Relaxed structures from a DFT study of perovskite SrTiO3 with 1 Hf for Ti in 4 formula units; (111) film at 0% biaxial strain

They can include metastable forms, forms that only their symmetry keeps from distorting, and reference structures, such as a clean host or a free molecule. Many lattices were held, and may come from another functional. Learned potentials proposed many of the starting structures, and made any amorphous part.

A crystal, started in the perovskite structure (1 Hf, 12 O, 4 Sr and 3 Ti atoms), relaxed in PBEsol while clamped as a (111) film:
20
Lattice="3.9205 3.9211 0.0479 3.9417 -3.9417 0 0.0212 0.0206 -7.9313" pbc="T T T"
O 4.028 -2.275 -6.071
O 5.596 -0.039 -6.045
Hf 1.991 -1.944 -5.928
Ti 5.917 -1.955 -5.808
O 2.345 0.09 -5.82
O 3.898 2.342 -5.792
Sr 3.948 -3.915 -3.852
O 2.14 -2.053 -3.894
O 5.799 -1.839 -3.943
Sr 3.946 -0.007 -3.828
O 1.93 0.034 -2.09
O 3.96 1.921 -2.073
Ti 1.93 1.927 -1.858
Ti 5.856 1.921 -1.915
O 3.973 -1.878 -1.848
O 5.991 0.019 -1.836
O 1.873 -1.807 -0.058
Sr 7.822 -0.057 0.032
Sr 3.9 -0.035 0.002
O 2.116 1.872 -0.014

A crystal, started in the perovskite structure (1 Hf, 12 O, 4 Sr and 3 Ti atoms), relaxed in r2SCAN+rVV10 while clamped as a (111) film:
20
Lattice="3.9237 3.9235 0.0509 3.9456 -3.9456 0 0.0219 0.0221 -7.9421" pbc="T T T"
O 4.028 -2.283 -6.035
O 5.596 -0.041 -6.011
Hf 1.995 -1.945 -5.938
O 2.339 0.086 -5.856
Ti 5.926 -1.956 -5.822
O 3.9 2.334 -5.83
Sr 3.956 -3.918 -3.866
O 2.099 -2.027 -3.899
O 5.84 -1.873 -3.944
Sr 3.952 0 -3.84
O 1.92 0.03 -2.055
O 3.959 1.911 -2.033
Ti 5.886 -2.004 -1.865
O 3.973 -1.876 -1.883
O 6.001 0.015 -1.863
Ti 5.873 1.933 -1.916
O 1.905 -1.853 -0.055
Sr 3.916 -0.02 -0.002
Sr 7.848 -0.043 0.027
O 2.073 1.9 -0.01

A crystal, started in the perovskite structure (1 Hf, 12 O, 4 Sr and 3 Ti atoms), relaxed in LDA while clamped as a (111) film:
20
Lattice="3.8833 3.8703 0.0595 3.9029 -3.9029 0 0.0196 0.0326 -7.8653" pbc="T T T"
O 3.986 -2.294 -5.964
O 5.504 -0.045 -5.997
Hf 1.973 -1.915 -5.88
Ti 5.862 -1.931 -5.769
O 2.356 0.091 -5.75
O 3.856 2.349 -5.772
O 5.778 -1.808 -3.893
Sr 3.912 -3.867 -3.826
Sr 3.923 0.003 -3.79
O 5.947 1.81 -3.8
O 1.886 0.021 -2.082
O 3.909 1.869 -2
O 3.92 -1.849 -1.867
Ti 5.822 1.921 -1.888
Ti 5.833 -1.971 -1.849
O 5.943 -0.001 -1.79
O 1.887 -1.782 -0.055
Sr 7.763 -0.051 0.033
Sr 3.866 -0.018 -0.011
O 2.045 1.822 0.004
